Relaxed structures from a DFT study of In on C's site in C (Fd-3m)

They can include metastable forms, forms that only their symmetry keeps from distorting, and reference structures, such as a clean host or a free molecule. Many lattices were held, and may come from another functional. Learned potentials proposed many of the starting structures, and made any amorphous part.

A supercell with the defect (215 C and 1 In atoms, charge -1), relaxed in r2SCAN:
216
Lattice="0 0 10.6793 0 -10.6793 0 10.6793 0 0" pbc="T T T"
C 4.21 -6.88 0.24
C 2.021 -4.69 0.241
C 0.439 -10.239 0.444
C 4.008 -10.24 0.442
C 7.575 -10.245 0.445
C 2.227 -8.467 0.446
C 5.83 -8.499 0.447
C 9.34 -8.46 0.444
C 0.433 -6.673 0.446
C 7.57 -6.678 0.442
C 5.797 -4.896 0.446
C 9.339 -4.892 0.442
C 0.4 -3.07 0.447
C 4.003 -3.103 0.446
C 7.569 -3.109 0.444
C 2.222 -1.33 0.442
C 5.791 -1.331 0.444
C 9.334 -1.324 0.445
C 3.115 -9.352 1.335
C 6.698 -9.368 1.331
C 10.211 -9.368 1.338
C 4.948 -7.618 1.302
C 8.454 -7.567 1.335
In 3.115 -5.785 1.334
C 6.682 -5.785 1.335
C 10.227 -5.785 1.335
C 1.281 -3.951 1.302
C 8.455 -4.002 1.335
C 3.115 -2.217 1.335
C 6.698 -2.201 1.338
C 10.211 -2.201 1.331
C 1.332 -0.445 1.335
C 4.897 -0.445 1.335
C 8.454 -0.445 1.335
C 1.281 -7.618 1.368
C 4.949 -3.95 1.368
C 2.222 -10.24 2.228
C 5.791 -10.239 2.225
C 9.334 -10.245 2.225
C 0.4 -8.5 2.223
C 4.003 -8.467 2.223
C 7.569 -8.46 2.225
C 5.797 -6.673 2.223
C 9.339 -6.678 2.228
C 0.433 -4.897 2.223
C 7.57 -4.892 2.228
C 2.227 -3.103 2.223
C 5.83 -3.07 2.223
C 9.34 -3.109 2.225
C 0.439 -1.331 2.225
C 4.008 -1.329 2.228
C 7.575 -1.325 2.225
C 2.021 -6.879 2.429
C 4.209 -4.69 2.429
C 1.326 -9.363 3.124
C 4.895 -9.347 3.115
C 8.452 -9.348 3.118
C 6.677 -7.565 3.115
C 10.215 -7.574 3.124
C 8.455 -5.785 3.118
C 6.693 -3.995 3.124
C 10.232 -4.005 3.115
C 1.335 -2.222 3.115
C 4.904 -2.206 3.124
C 8.457 -2.221 3.118
C 3.115 -0.445 3.118
C 6.678 -0.442 3.118
C 10.23 -0.448 3.118
C 3.082 -7.618 3.169
C 1.281 -5.817 3.168
C 4.949 -5.752 3.169
C 3.147 -3.951 3.169
C 0.44 -10.242 4.01
C 4.006 -10.239 4.01
C 7.564 -10.234 4.006
C 2.227 -8.5 4.05
C 5.784 -8.454 4.004
C 9.337 -8.46 4.01
C 0.4 -6.673 4.05
C 4.003 -6.673 4.017
C 7.569 -6.675 4.01
C 2.227 -4.896 4.017
C 5.83 -4.897 4.05
C 9.341 -4.894 4.01
C 0.446 -3.116 4.003
C 4.003 -3.07 4.05
C 7.573 -3.11 4.01
C 2.224 -1.331 4.01
C 5.79 -1.327 4.01
C 9.345 -1.336 4.006
C 3.111 -9.368 4.919
C 6.674 -9.344 4.895
C 10.231 -9.347 4.898
C 1.325 -7.574 4.914
C 4.895 -7.565 4.898
C 8.452 -7.568 4.899
C 3.115 -5.785 4.902
C 6.698 -5.781 4.919
C 10.211 -5.788 4.918
C 1.335 -4.005 4.897
C 4.904 -3.995 4.914
C 8.457 -4.002 4.899
C 3.119 -2.201 4.918
C 6.677 -2.222 4.898
C 10.235 -2.225 4.894
C 1.332 -0.448 4.899
C 4.898 -0.442 4.899
C 8.454 -0.445 4.896
C 2.225 -10.245 5.795
C 5.786 -10.234 5.784
C 9.343 -10.236 5.786
C 0.44 -8.46 5.792
C 4.006 -8.46 5.789
C 7.564 -8.456 5.784
C 2.222 -6.678 5.79
C 5.791 -6.675 5.789
C 9.334 -6.675 5.795
C 0.439 -4.894 5.789
C 4.008 -4.892 5.79
C 7.575 -4.895 5.795
C 2.224 -3.109 5.789
C 5.79 -3.11 5.792
C 9.345 -3.114 5.784
C 0.444 -1.336 5.784
C 4.005 -1.324 5.795
C 7.566 -1.334 5.786
C 1.332 -9.348 6.677
C 4.898 -9.348 6.672
C 8.454 -9.346 6.675
C 3.115 -7.567 6.675
C 6.679 -7.568 6.672
C 10.23 -7.568 6.677
C 1.332 -5.785 6.675
C 4.897 -5.785 6.675
C 8.454 -5.785 6.675
C 3.115 -4.002 6.675
C 6.678 -4.002 6.677
C 10.23 -4.002 6.672
C 1.332 -2.221 6.672
C 4.898 -2.221 6.677
C 8.454 -2.224 6.675
C 3.115 -0.445 6.675
C 6.676 -0.445 6.675
C 10.233 -0.445 6.675
C 0.444 -10.234 7.565
C 4.005 -10.245 7.554
C 7.566 -10.236 7.563
C 2.224 -8.46 7.56
C 5.79 -8.46 7.557
C 9.345 -8.456 7.565
C 0.439 -6.675 7.56
C 4.008 -6.678 7.559
C 7.575 -6.675 7.554
C 2.222 -4.892 7.559
C 5.791 -4.894 7.56
C 9.334 -4.895 7.554
C 0.44 -3.11 7.556
C 4.006 -3.109 7.56
C 7.564 -3.113 7.565
C 2.225 -1.324 7.554
C 5.786 -1.336 7.565
C 9.343 -1.334 7.563
C 3.118 -9.368 8.431
C 4.904 -7.574 8.436
C 3.115 -5.785 8.447
C 6.698 -5.788 8.431
C 10.211 -5.781 8.431
C 1.325 -3.995 8.435
C 3.111 -2.201 8.431
C 6.677 -9.347 8.452
C 10.235 -9.344 8.455
C 1.335 -7.565 8.452
C 8.457 -7.568 8.451
C 4.895 -4.005 8.452
C 8.452 -4.002 8.45
C 6.674 -2.225 8.455
C 10.231 -2.222 8.452
C 1.332 -0.442 8.45
C 4.898 -0.447 8.451
C 8.454 -0.445 8.453
C 2.224 -10.239 9.338
C 5.79 -10.242 9.339
C 9.345 -10.234 9.343
C 0.446 -8.454 9.345
C 4.003 -8.499 9.299
C 7.572 -8.46 9.339
C 2.227 -6.673 9.332
C 5.83 -6.673 9.299
C 9.34 -6.675 9.338
C 0.4 -4.897 9.299
C 4.003 -4.896 9.332
C 7.569 -4.894 9.338
C 2.227 -3.07 9.299
C 5.784 -3.116 9.345
C 9.337 -3.11 9.339
C 0.44 -1.327 9.339
C 4.006 -1.331 9.338
C 7.564 -1.336 9.343
C 4.904 -9.363 10.225
C 1.335 -9.347 10.234
C 8.457 -9.348 10.231
C 3.148 -7.618 10.181
C 6.694 -7.574 10.225
C 10.232 -7.565 10.234
C 1.281 -5.752 10.18
C 4.948 -5.817 10.181
C 8.454 -5.785 10.232
C 3.082 -3.951 10.18
C 6.677 -4.005 10.234
C 10.215 -3.995 10.225
C 1.325 -2.206 10.225
C 4.895 -2.222 10.234
C 8.452 -2.221 10.231
C 3.115 -0.445 10.232
C 6.678 -0.447 10.231
C 10.23 -0.442 10.231
